Relaxed structures from a DFT study of one K atom on free-standing monolayer 1H-WSe2 with two neighbouring empty Se columns

They can include metastable forms and reference structures, such as a clean host or a free molecule. Learned potentials proposed many of the starting structures, and made any amorphous part.

A slab (KSe50W27, net moment 1 μB), relaxed in r2SCAN+rVV10:
78
Lattice="14.8463 8.5715 0 -14.8463 8.5715 0 0 0 17" pbc="T T F"
Se 4.003 4.142 6.041
Se 0.7 4.215 5.966
Se -5.775 4.288 6.008
Se -2.477 4.292 5.993
Se 7.419 4.284 6.02
Se -10.836 7.068 5.954
Se 2.455 7.083 6.016
Se 5.797 7.096 6.019
Se -7.484 7.156 6.013
Se -4.153 7.18 6.006
Se -0.854 7.178 6.003
Se 9.236 7.193 6.033
Se -9.26 9.969 6.04
Se -5.805 10.047 6.017
Se 0.826 10.002 6.006
Se 4.139 9.961 6.006
Se 7.486 9.975 6.006
Se 10.898 10.048 6.003
Se -2.466 10.069 6.006
Se 5.784 12.815 6.003
Se 2.463 12.865 5.996
Se -3.996 12.971 6.033
Se -0.696 12.986 6
Se -1.989 15.985 6.038
Se -13.014 9.628 6.067
W -0.243 16.906 7.639
W 3.824 2.21 7.67
W -2.276 2.443 7.659
W 0.335 2.42 7.665
W -7.438 5.231 7.668
W 2.381 5.154 7.671
W 5.724 5.175 7.667
W -4.144 5.264 7.668
W -0.868 5.266 7.669
W -12.55 7.671 7.669
W -9.193 8.055 7.667
W -5.813 8.124 7.667
W -2.495 8.148 7.667
W 0.812 8.091 7.668
W 4.127 8.051 7.668
W 7.496 8.078 7.666
W 10.98 8.189 7.662
W -7.504 10.943 7.665
W 2.484 10.933 7.666
W 5.806 10.91 7.667
W -4.104 11.023 7.666
W -0.792 11.014 7.666
W 9.138 10.954 7.668
W -5.711 13.843 7.664
W 4.118 13.763 7.667
W -2.261 13.98 7.664
W 0.952 13.965 7.665
Se 4.01 4.144 9.296
Se -5.779 4.29 9.328
Se -2.481 4.295 9.337
Se 7.421 4.284 9.309
Se 2.456 7.088 9.322
Se 5.799 7.095 9.315
Se -7.483 7.157 9.32
Se -4.154 7.183 9.328
Se -0.855 7.182 9.333
Se 9.238 7.19 9.295
Se -12.978 9.644 9.265
Se -9.255 9.97 9.294
Se -5.805 10.048 9.314
Se 0.827 10.003 9.327
Se 4.138 9.962 9.327
Se 7.483 9.973 9.327
Se 10.896 10.043 9.326
Se -2.467 10.07 9.327
Se 5.783 12.814 9.331
Se 2.462 12.865 9.334
Se -3.998 12.972 9.296
Se -0.695 12.986 9.331
Se -1.976 15.992 9.28
Se 0.701 4.222 9.375
Se -10.831 7.065 9.382
K -0.954 1.645 11.046

A slab (KSe50W27, net moment 1 μB), relaxed in r2SCAN+rVV10:
78
Lattice="14.8463 8.5715 0 -14.8463 8.5715 0 0 0 17" pbc="T T F"
Se 0.783 4.129 6.029
Se -2.401 4.171 6.032
Se 4.099 4.207 6.036
Se -5.744 4.263 6.027
Se -7.456 7.139 6.03
Se -4.106 7.117 6.026
Se -0.808 7.117 6.018
Se 2.484 7.086 6.028
Se 5.808 7.123 6.034
Se -10.883 7.163 6.043
Se 9.193 7.162 6.037
Se -12.641 9.834 6.024
Se -9.142 9.981 6.037
Se -5.765 10 6.033
Se -2.437 10.02 6.024
Se 0.848 9.999 6.022
Se 4.137 10.001 6.027
Se 7.491 9.991 6.029
Se 10.925 9.991 6.031
Se -7.397 12.85 6.03
Se -4.04 12.899 6.031
Se 5.765 12.858 6.028
Se -0.726 12.97 6.022
Se 2.408 12.953 6.037
Se -2.179 15.829 5.976
W 0.527 2.218 7.679
W -2.163 2.259 7.67
W -7.418 5.225 7.686
W -4.087 5.195 7.683
W -0.798 5.194 7.679
W 2.457 5.157 7.686
W 5.776 5.201 7.687
W -12.678 7.956 7.688
W -9.142 8.084 7.687
W -5.772 8.079 7.685
W -2.45 8.09 7.682
W 0.839 8.074 7.682
W 4.138 8.076 7.685
W 7.494 8.083 7.685
W 10.919 8.105 7.679
W -10.838 10.87 7.689
W -7.441 10.938 7.686
W 5.804 10.943 7.685
W 9.168 10.932 7.684
W -4.087 10.973 7.683
W -0.777 10.993 7.68
W 2.474 10.977 7.682
W -5.713 13.817 7.684
W 4.087 13.831 7.685
W -2.36 13.905 7.68
W 0.809 14.082 7.679
W -0.556 16.579 7.659
Se 0.778 4.135 9.336
Se -2.399 4.171 9.323
Se 4.101 4.212 9.339
Se -5.744 4.264 9.341
Se -7.454 7.138 9.341
Se -4.104 7.119 9.34
Se -0.808 7.119 9.343
Se 2.482 7.091 9.339
Se 5.809 7.125 9.336
Se -10.879 7.158 9.332
Se 9.197 7.162 9.328
Se -9.137 9.981 9.338
Se -5.762 10 9.336
Se -2.435 10.02 9.339
Se 0.847 10 9.34
Se 4.134 10.002 9.34
Se 7.49 9.99 9.34
Se 10.933 9.989 9.326
Se -7.394 12.851 9.34
Se -4.038 12.9 9.333
Se 5.763 12.857 9.341
Se -0.725 12.968 9.337
Se 2.405 12.951 9.325
Se -12.64 9.839 9.352
Se -2.165 15.832 9.372
K -0.808 1.488 11.024

A slab (KSe50W27, net moment 1 μB), relaxed in r2SCAN+rVV10:
78
Lattice="14.8463 8.5715 0 -14.8463 8.5715 0 0 0 17" pbc="T T F"
Se 0.726 4.19 5.823
Se -2.456 4.322 5.821
Se 4.099 4.252 5.81
Se 7.466 4.318 5.85
Se -10.872 7.124 5.838
Se 2.476 7.106 5.847
Se -4.134 7.18 5.846
Se -0.827 7.173 5.84
Se -9.127 10.002 5.821
Se -5.764 10.041 5.843
Se 0.854 10.009 5.849
Se -2.444 10.051 5.844
Se -0.713 12.956 5.837
Se -5.764 4.292 5.861
Se 5.826 7.145 5.857
Se -7.474 7.161 5.862
Se 9.224 7.204 5.886
Se 4.152 9.996 5.857
Se 7.493 10.007 5.865
Se 10.923 10.036 5.883
Se -4.018 12.943 5.865
Se 2.458 12.899 5.857
Se 5.764 12.855 5.872
Se -2.111 15.906 5.916
Se 2.078 1.236 6.073
W 4.016 2.33 7.394
W 0.256 2.413 7.538
W -2.238 2.525 7.506
W -7.43 5.245 7.519
W 2.442 5.161 7.48
W 5.778 5.221 7.498
W -4.129 5.276 7.514
W -0.834 5.273 7.515
W -9.179 8.103 7.499
W -5.792 8.131 7.507
W -2.471 8.136 7.509
W 0.83 8.095 7.505
W 4.142 8.076 7.51
W 7.5 8.105 7.523
W 10.93 8.14 7.548
W 5.807 10.939 7.528
W -7.434 10.971 7.495
W -4.091 11.004 7.505
W -0.778 10.995 7.508
W 2.493 10.955 7.52
W 9.151 10.965 7.526
W 4.094 13.819 7.537
W -5.699 13.85 7.516
W -2.319 13.91 7.521
W 0.874 13.953 7.521
W -12.613 7.754 7.564
W -0.345 16.391 7.652
Se 4.068 4.196 9.11
Se 2.475 7.085 9.148
Se -9.173 10.014 9.103
Se 0.755 4.182 9.193
Se -5.761 4.302 9.178
Se -2.45 4.32 9.203
Se 7.454 4.306 9.154
Se 5.81 7.128 9.162
Se -10.858 7.165 9.234
Se -7.475 7.177 9.156
Se -4.135 7.185 9.173
Se -0.824 7.178 9.178
Se 9.199 7.185 9.173
Se -5.773 10.043 9.159
Se 0.846 9.998 9.172
Se 4.144 9.982 9.182
Se 7.493 10.002 9.187
Se -2.448 10.05 9.168
Se 10.929 10.057 9.165
Se -4.026 12.921 9.159
Se -0.717 12.936 9.185
Se 2.446 12.897 9.194
Se 5.776 12.855 9.185
Se 0.934 0.636 9.311
Se -2.189 15.802 9.253
K -11.646 10.341 11.19

A slab (KSe50W27, net moment 1 μB), relaxed in r2SCAN+rVV10:
78
Lattice="14.8463 8.5715 0 -14.8463 8.5715 0 0 0 17" pbc="T T F"
Se 4.171 4.354 5.929
Se -9.04 10.021 5.943
Se 0.812 0.538 5.985
Se -5.749 4.33 6.025
Se 7.495 4.334 6.017
Se -2.419 4.358 5.982
Se -0.776 7.14 6.022
Se 2.509 7.097 6.045
Se -4.11 7.189 6.014
Se 5.856 7.197 6.012
Se 9.208 7.209 6.022
Se -10.934 7.25 6.026
Se -5.723 10.039 6.005
Se -2.408 10.021 6.014
Se 0.884 9.996 6.019
Se 4.17 10.018 6.017
Se 7.503 10.057 6.018
Se 10.924 10.064 6.033
Se -4.019 12.901 6.011
Se -0.708 12.904 5.986
Se 2.478 12.912 6.014
Se 5.759 12.914 6.037
Se -2.25 15.777 5.979
Se 0.823 4.085 6.053
Se -7.485 7.202 6.056
W 0.127 2.309 7.694
W -2.283 2.58 7.685
W 4.385 2.575 7.656
W 2.552 5.141 7.682
W -0.779 5.238 7.695
W -7.422 5.269 7.686
W -4.108 5.299 7.685
W 5.816 5.287 7.665
W -12.752 7.693 7.705
W -5.761 8.149 7.677
W -2.435 8.114 7.682
W 0.86 8.095 7.685
W 4.18 8.107 7.679
W 7.523 8.148 7.672
W 10.914 8.14 7.669
W -9.192 8.207 7.682
W -7.388 10.966 7.661
W -4.058 10.987 7.67
W -0.751 10.975 7.678
W 2.518 10.966 7.685
W 5.813 10.984 7.684
W 9.165 10.997 7.68
W -2.327 13.849 7.668
W -5.671 13.859 7.665
W 0.863 13.895 7.682
W 4.08 13.882 7.696
W -0.453 16.273 7.672
Se 0.832 4.092 9.341
Se -5.748 4.325 9.343
Se 7.5 4.335 9.313
Se 2.514 7.102 9.319
Se -7.477 7.207 9.308
Se -4.114 7.195 9.349
Se 5.863 7.188 9.332
Se 9.209 7.204 9.313
Se -5.727 10.05 9.333
Se -2.415 10.029 9.338
Se 0.879 9.999 9.346
Se 4.172 10.012 9.349
Se 7.507 10.047 9.339
Se 10.921 10.051 9.323
Se -4.022 12.903 9.321
Se 5.768 12.906 9.341
Se 0.721 0.502 9.417
Se -2.429 4.354 9.394
Se 4.187 4.354 9.398
Se -0.779 7.152 9.353
Se -10.917 7.253 9.378
Se -9.033 10.043 9.383
Se -0.721 12.907 9.365
Se 2.467 12.907 9.361
Se -2.263 15.768 9.352
K 3.039 1.813 11.071

A slab (KSe50W27, net moment 1 μB), relaxed in r2SCAN+rVV10:
78
Lattice="14.8463 8.5715 0 -14.8463 8.5715 0 0 0 17" pbc="T T F"
K 3.567 2.082 5.626
Se 0.681 4.228 7.953
Se -5.787 4.293 8.008
Se -2.495 4.288 7.996
Se 7.417 4.303 8.022
Se -10.861 7.077 7.953
Se 2.433 7.105 8.013
Se 5.786 7.112 8.021
Se -7.494 7.157 8.013
Se -4.168 7.189 8.007
Se -0.875 7.19 8.002
Se 9.226 7.209 8.04
Se 0.806 10.016 8.008
Se 4.123 9.971 8.007
Se 7.473 9.984 8.008
Se -5.812 10.058 8.021
Se -2.481 10.083 8.008
Se 10.887 10.055 8.006
Se 5.771 12.822 8.002
Se 2.448 12.87 7.997
Se -4.008 12.989 8.04
Se -0.712 13.004 8.006
Se 1.813 1.068 8.078
Se 3.993 4.176 8.051
Se 12.846 7.437 8.053
Se -9.251 9.973 8.05
W 3.804 2.217 9.661
W -2.292 2.439 9.669
W 0.327 2.436 9.666
W -7.451 5.237 9.667
W 2.354 5.173 9.665
W 5.722 5.192 9.668
W -4.155 5.271 9.667
W -0.886 5.272 9.663
W 9.123 5.288 9.67
W -12.589 7.67 9.666
W -9.206 8.054 9.665
W -5.829 8.132 9.667
W 0.791 8.103 9.667
W 4.11 8.06 9.668
W 7.481 8.091 9.67
W -2.512 8.16 9.667
W 10.967 8.205 9.673
W 14.536 8.404 9.682
W 2.468 10.941 9.668
W 5.792 10.919 9.667
W -7.507 10.962 9.668
W -4.116 11.036 9.669
W -0.81 11.028 9.669
W 9.127 10.959 9.669
W 4.105 13.772 9.663
W -2.275 13.998 9.673
W 0.947 13.971 9.67
Se 1.843 1.085 11.257
Se 3.988 4.157 11.284
Se -5.788 4.295 11.328
Se -2.491 4.292 11.338
Se 7.41 4.299 11.316
Se 2.433 7.098 11.321
Se 5.783 7.108 11.317
Se -7.499 7.161 11.321
Se -4.168 7.189 11.328
Se -0.874 7.185 11.33
Se 9.222 7.207 11.302
Se 12.843 7.436 11.3
Se -9.27 9.978 11.284
Se 0.808 10.014 11.328
Se 4.123 9.971 11.329
Se 7.471 9.986 11.331
Se -5.817 10.057 11.317
Se -2.481 10.08 11.33
Se 10.887 10.059 11.336
Se 5.768 12.825 11.33
Se 2.453 12.872 11.338
Se -4.011 12.986 11.302
Se -0.71 13.001 11.336
Se 0.68 4.229 11.373
Se -10.86 7.078 11.374
